Relaxed structures: P-31m PbSb2O6(10-11) on Cmcm Ta3N5(001)

1 cell of PbSb2O6(10-11) on 2 of Ta3N5(001), with [1-210] along [1-10]; the film is strained by +3.0% and +2.7% in the plane and −2.4% along its normal. The learned potential PET-MAD placed the film on the substrate, for up to three pairs of terminations. DFT then relaxed up to 6 Å on each side of the interface, with the rest of the substrate held and the rest of the film rigid, and the same atoms of each slab alone.

The interface (50 N, 36 O, 6 Pb, 12 Sb and 30 Ta atoms), relaxed in r2SCAN+rVV10:
134
Lattice="-1.937 5.1202 0 -5.811 -5.1202 0 0 0 60.48" pbc="T T F"
N -3.877 -3.101 7.58
N -1.94 2.02 7.58
Ta -5.814 -3.659 7.846
Ta -3.877 1.461 7.846
N -3.876 -0.303 8.303
N -1.939 4.817 8.303
Ta -3.875 -1.88 9.406
Ta -1.938 3.241 9.406
N -5.812 -2.613 9.515
N -3.875 2.507 9.515
N -3.872 -0.463 10.914
N -1.935 4.658 10.914
N -3.875 -3.133 11.317
N -1.938 1.987 11.317
Ta -5.809 -3.74 11.515
Ta -3.872 1.381 11.515
Ta -3.874 -1.368 12.728
Ta -1.937 3.752 12.728
N -5.811 -1.963 12.868
N -3.874 3.158 12.868
N -5.811 -4.639 13.335
N -3.874 0.482 13.335
Ta -5.811 -3.104 14.679
N -3.874 -2.426 14.679
Ta -3.874 2.016 14.679
N -1.937 2.694 14.679
N -5.811 -4.639 16.023
N -3.874 0.482 16.023
N -5.811 -1.963 16.49
N -3.874 3.158 16.49
Ta -3.874 -1.368 16.63
Ta -1.937 3.752 16.63
Ta -5.811 -3.752 17.864
Ta -3.874 1.368 17.864
N -3.874 -3.158 18.004
N -1.937 1.963 18.004
N -3.874 -0.482 18.471
N -1.937 4.639 18.471
N -5.811 -2.694 19.815
Ta -3.874 -2.016 19.815
N -3.874 2.426 19.815
Ta -1.937 3.104 19.815
N -3.874 -0.482 21.159
N -1.937 4.639 21.159
N -3.874 -3.158 21.626
N -1.937 1.963 21.626
Ta -5.811 -3.752 21.766
Ta -3.874 1.368 21.766
Ta -3.874 -1.368 23
Ta -1.937 3.752 23
N -5.811 -1.963 23.14
N -3.874 3.158 23.14
N -5.811 -4.639 23.607
N -3.874 0.482 23.607
Ta -5.811 -3.104 24.951
N -3.874 -2.426 24.951
Ta -3.874 2.016 24.951
N -1.937 2.694 24.951
N -5.811 -4.639 26.295
N -3.874 0.482 26.295
N -5.811 -1.963 26.762
N -3.874 3.158 26.762
Ta -3.874 -1.368 26.902
Ta -1.937 3.752 26.902
Ta -5.807 -3.74 28.123
Ta -3.882 1.398 28.109
N -3.88 -3.143 28.288
N -1.937 1.971 28.305
N -3.875 -0.466 28.705
N -1.911 4.645 28.74
N -5.791 -2.699 30.143
N -3.906 2.515 30.097
Ta -3.907 -1.879 30.155
Ta -1.922 3.183 30.159
N -4.009 -0.339 31.302
N -1.958 4.628 31.481
Ta -3.845 1.382 31.796
Ta -5.878 -3.825 31.902
N -1.938 1.852 31.911
N -3.896 -2.917 32.096
O -4.136 1.28 33.786
O -5.51 -3.923 33.901
Sb -3.925 -2.73 34.154
O -2.659 -1.18 34.512
Pb -2.036 3.932 34.597
O -5.157 -1.33 34.923
Sb -3.896 0.154 35.376
O -2.386 1.411 35.758
O -5.435 1.389 35.858
O -0.484 -0.404 36.957
O -3.498 -0.38 37.237
Sb -1.939 0.877 37.589
O -6.52 -2.688 37.857
Pb -3.881 -2.819 38.15
O -3.185 2.197 38.473
Sb -1.978 3.774 38.678
O -6.282 -0.077 39.087
O -1.537 -0.117 39.256
O -4.356 -1.834 40.391
O -1.548 3.247 40.558
Sb -5.853 -0.604 40.967
O -4.629 0.969 41.215
Pb -1.991 0.851 41.524
O -5.163 -4.392 41.836
Sb -3.938 -2.818 42.082
O -2.431 -1.549 42.491
O -5.434 -1.588 42.66
O -2.442 1.815 43.794
O -5.445 1.775 43.962
Sb -3.939 3.045 44.371
O -0.778 -0.502 44.618
Pb -5.888 -0.62 44.928
O -3.248 -0.744 45.24
Sb -2.024 0.831 45.486
O -6.328 -3.021 45.895
O -3.52 2.061 46.064
O -6.339 0.343 47.198
O -1.594 0.304 47.365
Sb -5.899 -3.547 47.775
O -4.675 -1.974 48.022
Pb -4.022 3 48.279
O -1.335 2.914 48.626
Sb -5.925 -0.645 48.908
O -4.474 0.673 49.322
O -5.505 -4.52 49.501
O -2.544 -1.08 50.421
O -5.539 -1.132 50.795
Sb -4.021 0.102 51.206
O -2.712 1.643 51.354
Pb -6.043 -3.91 51.76
O -5.13 1.508 52.119
Sb -3.942 3.111 52.061
O -2.504 4.179 52.631
O -3.478 -0.894 52.813

The strained slab of P-31m PbSb2O6(10-11) alone (36 O, 6 Pb and 12 Sb atoms), relaxed in r2SCAN+rVV10:
54
Lattice="-1.937 5.1202 0 -5.811 -5.1202 0 0 0 33.6" pbc="T T F"
O -4.447 1.07 7.24
O -5.402 -4.006 7.436
O -2.791 -1.328 7.923
Sb -3.97 -2.931 7.992
Pb -1.865 4.093 8.28
O -5.202 -1.466 8.7
Sb -3.897 0.074 8.84
O -2.375 1.303 9.239
O -5.369 1.266 9.629
O -0.469 -0.412 10.534
O -3.438 -0.489 10.718
Sb -1.987 0.83 11.122
O -6.584 -2.727 11.401
Pb -3.896 -2.813 11.765
O -3.238 2.157 12.002
Sb -2.018 3.733 12.252
O -6.322 -0.119 12.661
O -1.577 -0.158 12.83
O -4.397 -1.875 13.964
O -1.588 3.205 14.132
Sb -5.894 -0.645 14.541
O -4.67 0.928 14.788
Pb -2.031 0.81 15.098
O -5.203 -4.434 15.41
Sb -3.978 -2.859 15.655
O -2.471 -1.59 16.065
O -5.474 -1.629 16.234
O -2.482 1.774 17.368
O -5.485 1.734 17.535
Sb -3.979 3.003 17.945
O -0.818 -0.544 18.192
Pb -5.928 -0.661 18.502
O -3.289 -0.785 18.813
Sb -2.064 0.789 19.059
O -6.368 -3.062 19.468
O -3.56 2.019 19.637
O -6.379 0.302 20.772
O -1.634 0.262 20.939
Sb -5.939 -3.588 21.348
O -4.715 -2.015 21.596
Pb -4.063 2.959 21.852
O -1.375 2.872 22.2
Sb -5.965 -0.686 22.482
O -4.515 0.631 22.895
O -5.546 -4.561 23.075
O -2.585 -1.122 23.994
O -5.58 -1.173 24.368
Sb -4.061 0.06 24.779
O -2.752 1.602 24.927
Pb -6.083 -3.951 25.333
Sb -3.983 3.07 25.635
O -5.17 1.466 25.693
O -2.545 4.138 26.205
O -3.518 -0.935 26.387
